Relaxed structures: amorphous Hf41Y38Al21 oxide

A learned potential made each cell by melting and quenching, and DFT then relaxed it at 0 K.

A cell of the glass, with its volume free (Al8Hf15O63Y14), relaxed in r2SCAN+rVV10:
100
Lattice="10.7874 0 0 0 10.7874 0 0 0 10.7874" pbc="T T T"
O 5.315 1.189 0.135
O 3.98 5.027 0.31
O 4.498 8.486 0.372
O 2.424 1.551 0.481
Al 2.343 5.709 0.517
Hf 9.022 0.719 0.899
O 1.102 4.507 0.936
Hf 8.461 6.282 1.098
O 6.463 6.39 1.142
O 10.468 7.285 1.119
O 2.103 9.323 1.092
O 7.617 2.321 1.168
Y 6.472 8.826 1.265
O 10.68 2 1.624
Al 3.477 8.324 1.937
O 2.856 6.669 1.955
O 7.55 10.66 1.99
Y 1.394 0.419 2.076
Hf 6.096 1.347 2.249
O 10.105 10.385 2.217
O 8.695 4.763 2.37
O 4.972 10.405 2.359
Y 4.886 5.633 2.516
O 5.112 3.198 2.723
Y 10.763 4.044 2.743
O 8.607 7.582 2.816
Al 10.41 7.525 2.883
O 5.14 7.975 2.917
O 0.423 6.116 3.534
O 1.8 2.9 3.658
O 2.959 8.868 3.728
Al 9.537 10.022 3.817
O 7.146 1.615 4.022
O 1.543 0.348 4.133
O 0.008 8.772 4.076
O 6.385 5.621 4.243
Hf 3.809 2.925 4.307
Y 7.575 3.775 4.341
Hf 4.812 9.551 4.309
O 4.329 0.951 4.426
O 3.533 5.092 4.355
O 9.898 3.299 4.638
O 8.048 9.561 4.646
Y 7.739 7.287 4.833
O 9.793 0.631 4.89
Hf 1.833 6.156 4.971
Hf 0.705 1.859 5.165
Hf 1.69 9.496 5.25
O 5.664 7.925 5.521
Hf 7.865 0.611 5.676
O 5.441 3.459 5.769
O 8.804 5.597 5.802
O 2.708 2.435 6.02
O 0.769 4.94 6.016
O 1.317 7.747 6.127
O 6.032 10.524 6.081
Al 9.942 4.234 6.204
Y 5.03 5.718 6.17
O 3.591 9.495 6.246
O 7.933 2.563 6.488
O 1.202 0.112 6.64
O 2.964 5.964 6.722
Y 4.151 0.894 6.768
O 0.153 2.663 6.909
Y 2.231 3.99 7.445
Hf 5.831 8.853 7.351
O 7.721 8.265 7.546
O 8.758 0.176 7.628
Hf 6.395 3.464 7.761
O 6.702 5.519 7.773
O 9.425 4.196 7.945
Y 2.558 7.67 7.999
O 4.41 4.262 8.122
Hf 9.471 2.097 8.248
O 4.722 7.414 8.192
Al 1.501 0.283 8.348
O 5.378 1.824 8.277
Y 8.749 6.197 8.27
O 3.04 1.025 8.669
O 10.231 7.904 8.916
O 5.482 10.142 8.861
O 0.369 1.31 9.136
O 7.574 2.253 9.065
Hf 8.74 9.351 9.084
O 1.875 9.507 9.122
Al 6.364 0.865 9.463
O 2.047 3.743 9.494
Y 5.541 6.039 9.841
Y 4.108 2.984 10.042
O 6.186 3.94 9.997
O 1.914 6.853 9.988
O 7.71 10.726 10.199
O 9.554 2.659 10.29
O 8.462 5.122 10.273
O 7.832 7.916 10.335
Y 3.688 10.426 10.411
Al 7.856 3.403 10.523
Hf 0.64 8.433 10.533
O 10.137 10.042 10.467
Hf 0.832 2.719 10.662

A cell of the glass, with its volume free (Al8Hf15O63Y14), relaxed in r2SCAN+rVV10:
100
Lattice="10.8093 0 0 0 10.8093 0 0 0 10.8093" pbc="T T T"
O 3.786 8.51 0.08
O 0.943 9.376 0.081
Y 2.406 0.179 0.231
O 1.31 3.923 0.247
Al 3.065 3.507 0.26
O 8.772 0.765 0.44
O 9.341 8.68 0.55
O 1.797 6.693 0.605
Al 5.252 9.35 0.711
O 10.009 6.048 0.794
Hf 0.351 7.902 1.293
O 6.929 9.071 1.275
O 4.397 10.789 1.317
Al 3.159 7.515 1.371
Hf 10.397 4.151 1.565
O 7.272 2.997 1.659
O 3.702 3.179 1.844
Y 5.41 1.85 2.021
Y 8.267 7.127 2.125
Al 9.096 0.768 2.173
O 3.927 6.318 2.377
O 2.127 8.602 2.357
O 4.839 8.672 2.46
O 2.226 0.665 2.551
O 9.79 2.383 2.59
O 10.367 10.626 2.946
O 0.976 4.199 2.961
O 9.039 4.965 3.048
O 7.562 0.66 3.063
O 10.525 7.534 3.2
Hf 3.347 9.976 3.214
Hf 6.694 9.625 3.341
Y 3.058 4.586 3.389
Al 4.872 7.18 3.626
O 6.63 7.208 3.664
O 8.454 8.843 3.737
O 5.121 0.236 3.817
Y 0.82 1.77 3.755
Y 7.895 3.176 3.879
O 5.509 2.982 4.373
Y 10.601 5.504 4.607
Hf 10.251 9.361 4.553
O 2.69 2.749 4.723
O 4.017 8.406 4.708
O 4.615 5.866 4.856
Hf 4.29 1.559 5.221
O 1.85 5.413 5.233
O 3.073 10.73 5.21
O 0.071 0.511 5.506
O 6.429 9.344 5.486
O 0.088 3.356 5.568
O 7.324 4.546 5.656
O 0.976 8.709 5.784
O 9.619 6.865 5.937
Y 7.544 7.42 5.875
Al 4.702 9.659 5.883
O 8.478 2.013 5.958
Hf 5.231 4.374 6.018
Y 2.929 7.098 6.34
O 9.054 9.32 6.267
Al 10.36 1.927 6.519
Hf 2.061 3.743 6.578
O 5.288 0.443 6.681
O 4.035 2.715 6.859
Y 7.626 0.11 7.023
O 3.543 5.092 7.113
Y 1.818 10.476 7.12
O 3.785 9.019 7.211
O 1.319 1.876 7.429
Hf 10.45 8.026 7.439
Hf 7.966 3.51 7.484
O 6.032 4.259 7.785
O 9.208 4.943 7.941
O 1.338 7.151 7.889
O 6.919 7.4 8.084
O 9.718 2.256 8.169
O 1.203 4.342 8.299
O 0.146 9.829 8.311
O 7.081 1.811 8.455
Y 4.732 1.542 8.746
O 4.02 7.096 8.751
O 8.38 10.052 8.946
Al 4.117 8.863 9.024
O 9.423 7.412 9.076
O 3.325 10.539 9.059
Y 5.655 5.725 9.326
Hf 0.58 2.731 9.371
Y 2.278 5.904 9.407
O 7.43 4.206 9.707
O 5.744 9.362 9.717
Hf 8.978 5.516 9.814
Hf 7.589 8.42 9.771
O 2.85 2.188 9.928
Hf 10.085 10.262 10.13
O 3.972 4.758 10.279
O 0.458 1.051 10.435
Hf 7.632 2.371 10.54
O 9.686 3.541 10.526
O 5.722 1.826 10.678
O 7.38 6.58 10.766

A cell of the glass, with its volume free (Al8Hf15O63Y14), relaxed in r2SCAN+rVV10:
100
Lattice="10.7915 0 0 0 10.7915 0 0 0 10.7915" pbc="T T T"
O 2.745 3.734 0.147
O 1.52 8.904 0.074
O 9.325 9.9 0.062
O 8.016 1.476 0.586
O 5.279 2.352 0.642
O 8.56 6.909 0.742
O 0.109 1.062 0.9
O 5.511 10.2 1.144
Hf 4.522 4.063 1.209
O 0.73 5.908 1.205
O 3.543 5.938 1.163
Y 2.06 1.92 1.401
Al 7.065 6.029 1.527
O 10.448 8.447 1.702
Hf 6.368 1.187 1.76
Y 9.291 3.042 1.84
O 3.678 8.432 1.952
Hf 9.775 10.529 2.041
O 6.306 7.547 2.125
O 2.835 10.687 2.104
Hf 1.625 8.908 2.227
Al 4.591 6.93 2.319
O 5.764 5.115 2.434
O 8.364 5.071 2.4
Hf 9.949 6.437 2.445
O 0.701 3.341 2.58
Al 4.448 10.016 2.702
O 3.498 3.323 2.753
O 7.868 10.331 2.798
O 7.219 2.453 3.056
O 9.794 1.404 3.234
Y 2.061 5.256 3.183
O 5.072 0.807 3.354
O 1.33 7.356 3.409
O 0.463 10.036 3.504
O 9.043 7.622 3.731
O 3.937 6.377 3.853
O 10.728 5.297 4.02
Y 7.024 4.343 4.215
O 4.859 9.078 4.183
Y 7.1 8.369 4.263
Hf 0.064 3.087 4.539
Y 8.136 1.021 4.608
O 1.707 1.742 4.696
Y 3.871 2.14 4.665
O 8.902 3.372 4.759
Y 10.777 7.68 5.147
O 5.153 3.783 5.337
O 6.436 6.409 5.269
O 2.653 4.744 5.453
Hf 0.771 0.117 5.566
Al 3.864 9.164 5.632
Hf 4.395 5.849 5.698
O 2.089 9.25 5.706
O 10.027 1.429 5.806
O 7.381 9.922 5.907
O 10.15 9.574 6.111
O 4.349 0.017 6.247
O 6.94 1.766 6.425
O 8.643 7.47 6.362
O 0.396 3.793 6.513
O 7.263 4.364 6.494
O 4.036 7.657 6.6
Al 7.641 6.073 6.722
Al 2.144 3.899 6.934
O 0.878 6.76 6.857
O 3.364 2.622 7.006
Y 9.007 3.051 7.074
Hf 6.161 0.109 7.241
Hf 5.703 3.308 7.402
O 1.368 0.542 7.494
Hf 8.829 9.027 7.575
O 4.606 5.008 7.74
O 9.273 5.237 7.681
Al 0.223 5.48 7.833
Y 2.04 8.259 7.903
Hf 3.208 0.918 8.207
O 6.763 6.479 8.178
O 5.222 1.5 8.409
O 1.661 4.581 8.506
O 3.596 9.764 8.51
O 7.3 10.011 8.62
O 10.738 9.15 8.657
O 9.382 1.623 8.779
O 7.228 3.357 8.839
Hf 5.115 6.46 9.237
O 8.654 7.844 9.246
O 3.068 6.868 9.383
O 0.166 6.339 9.494
Y 0.189 0.398 9.564
Y 8.324 5.556 9.624
Al 8.286 2.41 9.901
O 5.388 8.232 10.017
O 2.477 0.909 10.072
Hf 1.945 5.51 10.405
Hf 10.342 8.088 10.438
O 9.174 3.782 10.607
O 6.189 5.509 10.724
Y 3.687 9.561 10.669
Y 7.24 9.006 10.785

A cell of the glass, with its volume free (Al7Hf16O65Y15), relaxed in r2SCAN+rVV10:
103
Lattice="10.9778 0 0 0 10.9778 0 0 0 10.9778" pbc="T T T"
O 5.012 8.221 0.032
Al 9.853 10.492 0.385
O 1.991 6.454 0.552
O 5.581 0.745 0.765
Y 9.249 5.669 0.926
O 4.465 5.764 1.041
O 7.62 7.582 1.042
O 2.26 3.645 1.137
Hf 0.648 2.429 1.174
O 2.157 8.927 1.238
O 10.415 9.03 1.342
O 10.601 4.101 1.391
O 7.203 4.92 1.388
O 8.247 10.365 1.429
O 10.227 0.912 1.468
Y 6.412 2.77 1.534
Hf 3.701 7.611 1.629
Hf 3.855 0.486 1.926
O 1.851 0.849 1.914
O 4.444 9.593 2.384
Hf 8.551 8.605 2.491
O 4.49 2.333 2.568
Y 1.405 5.189 2.575
O 10.501 6.683 2.609
Al 9.117 0.503 2.834
O 7.819 1.712 2.8
O 5.115 7.195 3.165
Y 0.712 8.628 3.225
O 2.472 7.169 3.315
O 1.301 3.005 3.533
Y 6.775 5.813 3.622
Al 5.377 8.906 3.695
O 7.041 9.304 3.719
O 9.584 9.951 3.701
Hf 1.304 0.983 3.908
O 6.3 3.678 3.914
Al 4.525 3.333 4.029
O 3.414 4.74 3.979
O 8.426 7.191 4.013
O 3.305 0.607 4.078
O 9.997 1.57 4.194
O 8.91 4.759 4.236
Hf 8.242 2.911 4.348
Al 10.037 6.234 4.371
O 0.607 5.304 4.675
O 1.114 10.136 4.74
Hf 3.649 6.601 5
O 4.332 8.63 5.072
O 10.689 7.791 5.153
Hf 1.664 3.827 5.449
Y 8.684 8.798 5.649
O 4.143 2.826 5.687
O 5.563 6.108 5.682
O 1.594 1.68 5.807
O 5.312 0.039 6.037
O 7.987 2.141 6.085
Hf 3.535 0.939 6.156
O 2.384 7.382 6.385
Y 10.21 1.54 6.51
O 2.959 5.032 6.582
O 6.705 8.929 6.643
Y 1.082 9.05 6.636
Al 4.868 9.332 6.572
O 0.239 3.517 6.804
O 8.379 6.743 6.836
O 9.01 10.643 6.997
Y 7.017 0.407 7.269
O 3.178 10.148 7.281
Hf 6.441 6.93 7.391
O 0.398 0.063 7.729
O 4.733 8.029 7.801
Y 4.431 3.871 7.866
O 10.191 8.587 7.95
O 6.099 2.265 8.127
Hf 2.257 6.292 8.123
O 3.535 1.751 8.175
O 0.228 6.038 8.163
O 9.289 2.404 8.403
O 6.405 5.024 8.403
Hf 9.391 6.876 8.622
Al 9.987 10.224 8.563
Hf 7.663 3.387 8.897
Y 10.915 3.926 8.886
O 2.102 4.393 9.073
O 1.94 8.144 9.117
O 5.805 10.578 9.091
Y 1.792 0.771 9.22
O 4.024 5.951 9.22
O 7.383 7.518 9.242
Y 3.897 9.174 9.402
O 8.934 4.938 9.604
Hf 5.104 1.412 9.843
O 8.788 10.415 9.859
O 0.638 2.24 10.208
O 0.264 10.159 10.158
O 4.56 3.35 10.276
O 7.1 2.433 10.475
O 10.179 7.115 10.513
O 3.446 0.228 10.55
Y 6.144 6.222 10.682
Hf 3.183 4.767 10.79
Y 6.951 9.558 10.78
Hf 0.835 8.22 10.874

A cell of the glass, with its volume free (Al8Hf15O63Y14), relaxed in r2SCAN+rVV10:
100
Lattice="10.7878 0 0 0 10.7878 0 0 0 10.7878" pbc="T T T"
O 1.474 4.58 0.093
O 3.654 2.902 0.272
O 8.462 4.082 0.251
O 9.367 1.523 0.63
O 6.73 2.132 0.587
Hf 4.238 6.78 0.634
Al 1.307 6.313 0.739
O 3.57 0.302 0.815
O 10.281 6.214 0.801
O 5.997 5.803 0.896
O 1.163 2.166 1.344
O 6.193 10.245 1.333
O 4.162 8.54 1.633
Y 9.854 8.254 1.744
O 2.86 5.692 1.822
O 10.767 10.379 1.767
Hf 2.451 3.65 1.925
O 1.251 7.713 1.925
Y 5.199 1.409 2.124
Hf 8.189 2.607 2.06
Y 2.411 9.595 2.46
Al 0.337 1.129 2.556
Y 6.948 5.654 2.791
O 7.936 7.698 2.822
O 6.31 3.383 2.912
O 8.764 4.356 2.956
O 7.332 1.11 3.226
O 3.524 2.555 3.214
Y 5.853 8.943 3.227
O 1.016 4.297 3.253
O 9.831 2.026 3.374
O 5.305 6.811 3.547
O 1.564 0.574 3.711
O 4.347 10.71 3.656
Y 1.403 6.614 3.815
O 10.393 8.397 3.938
Hf 10.161 3.964 4.293
O 2.327 8.569 4.484
Al 6.143 3.187 4.696
Hf 3.183 1.216 4.794
Hf 8.72 7.691 4.822
O 10.264 5.934 4.918
O 7.604 9.595 4.883
Hf 8.252 0.829 5.021
O 5.293 4.648 5.084
O 7.461 6.167 5.211
Al 5.704 6.438 5.287
O 7.771 2.889 5.391
O 2.642 5.805 5.369
O 5.49 8.319 5.529
O 4.971 2.183 5.649
O 10.066 0.598 5.763
Y 0.47 9.467 5.772
O 2.317 2.779 5.852
O 10.372 3.56 6.275
Hf 3.633 4.27 6.283
Y 3.37 7.784 6.281
Al 6.389 9.653 6.377
O 2.155 0.207 6.467
O 9.442 8.26 6.541
O 7.07 0.593 6.65
O 4.757 10.484 6.803
O 4.852 6.239 6.909
O 1.329 7.716 7.018
Y 0.356 5.757 7.07
Y 0.568 1.745 7.229
Y 8.439 3.635 7.493
Hf 5.425 1.494 7.728
O 7.137 8.756 7.711
Al 3.265 10.489 7.726
O 2.243 4.938 7.755
O 0.07 9.826 8.027
O 4.345 3.294 8.057
O 3.123 8.921 8.352
Hf 9.059 8.764 8.541
O 6.875 2.588 8.629
Y 6.138 6.994 8.579
O 9.473 2.009 8.673
O 10.081 4.594 8.744
O 10.349 7.072 8.736
O 7.404 5.206 8.762
O 3.76 0.804 8.979
Hf 1.247 8.433 9.026
O 1.662 2.471 9.207
O 6.199 0.214 9.336
Hf 2.929 4.156 9.406
O 4.446 5.43 9.776
Hf 7.892 1.24 9.874
O 8.042 7.552 9.894
O 8.903 10.345 9.86
Hf 9.081 5.864 9.992
O 1.332 0.064 10.142
O 5.093 8.078 10.078
Y 6.169 4.056 10.292
O 2.3 7.122 10.304
Al 2.615 1.291 10.369
Y 10.608 3.096 10.38
O 10.608 8.763 10.494
Hf 5.003 9.962 10.643
Al 10.51 10.533 10.753

A cell of the glass, with its volume free (Al8Hf15O63Y14), relaxed in r2SCAN+rVV10:
100
Lattice="10.6785 0 0 0 10.6785 0 0 0 10.6785" pbc="T T T"
O 6.572 9.515 0.074
O 7.783 6.818 0.193
O 4.095 0.013 0.251
Al 7.704 0.176 0.281
O 0.425 5.01 0.317
O 2.981 5.492 0.35
O 9.421 10.372 0.275
O 3.249 2.771 0.472
O 1.177 7.924 0.496
O 5.29 5.684 0.781
O 4.154 8.124 0.84
Hf 7.007 4.643 1.06
Y 5.051 1.808 1.563
Y 6.399 7.858 1.601
Y 0.514 0.457 1.698
Y 1.643 3.997 1.691
Al 3.906 6.434 1.687
O 8.823 4.25 1.801
Al 3.694 9.657 1.823
O 7.233 0.913 1.867
O 9.802 7.125 2.122
O 2.699 0.427 2.314
O 10.646 2.362 2.483
O 6.22 3.444 2.53
Hf 1.232 7.675 2.491
O 7.283 6 2.587
O 2.464 5.96 2.732
O 0.144 9.36 2.782
O 5.193 9.679 2.8
Al 9.207 5.639 2.896
Y 8.457 2.573 3.147
O 2.892 8.676 3.152
O 4.969 6.975 3.262
O 7.496 8.666 3.281
O 2.325 3.042 3.63
O 4.831 1.405 3.664
O 10.543 4.64 3.761
Hf 6.831 10.59 3.752
Hf 9.401 8.422 3.936
O 8.941 10.607 4.092
Hf 2.897 1.17 4.262
Al 0.516 2.866 4.261
O 0.522 7.274 4.315
O 0.922 1.034 4.53
Hf 6.599 6.102 4.497
O 8.718 6.469 4.491
Hf 4.437 8.592 4.619
O 7.146 1.67 4.734
Y 5.454 3.136 4.892
O 7.433 4.265 4.867
Y 1.822 5.715 5.003
O 9.546 2.419 5.174
O 4.877 5.161 5.402
O 5.829 10.065 5.433
Hf 10.235 0.184 5.775
O 1.026 3.757 5.797
O 5.906 7.573 5.77
O 3.334 10.251 5.786
O 3.141 7.573 5.937
O 8.96 8.806 5.903
O 3.562 2.214 5.982
Y 9.456 4.728 5.956
Al 8.013 2.023 6.235
O 0.625 9.183 6.164
O 0.505 6.111 6.783
O 8.639 0.553 7.046
O 6.133 2.13 7.06
O 8.294 6.316 7.059
Y 7.129 9.119 7.089
Hf 4.469 0.832 7.201
O 0.7 1.022 7.321
Y 4.603 6.32 7.291
Hf 10.042 7.673 7.272
Hf 2.28 9.026 7.271
O 8.386 3.317 7.407
Y 1.809 2.993 7.573
O 5.723 10.321 8.265
O 3.026 4.888 8.386
O 3.197 10.397 8.541
O 5.859 4.895 8.63
O 5.994 7.644 8.592
O 3.402 7.801 8.618
O 0.781 8.405 8.557
O 3.744 2.159 8.728
O 8.603 8.384 8.657
Hf 6.954 3.006 8.767
O 0.023 3.275 8.924
Hf 7.591 6.382 8.922
Y 10.052 1.147 9.032
O 9.907 6.269 9.149
Y 1.625 6.487 9.54
Hf 4.775 9.117 9.586
O 7.829 1.455 9.726
O 8.141 4.41 9.844
Al 9.938 4.586 9.808
Al 2.959 1.104 10.007
Hf 4.175 4.264 9.981
O 1.244 0.968 10.314
O 5.869 3.153 10.577
Y 9.688 8.11 10.676
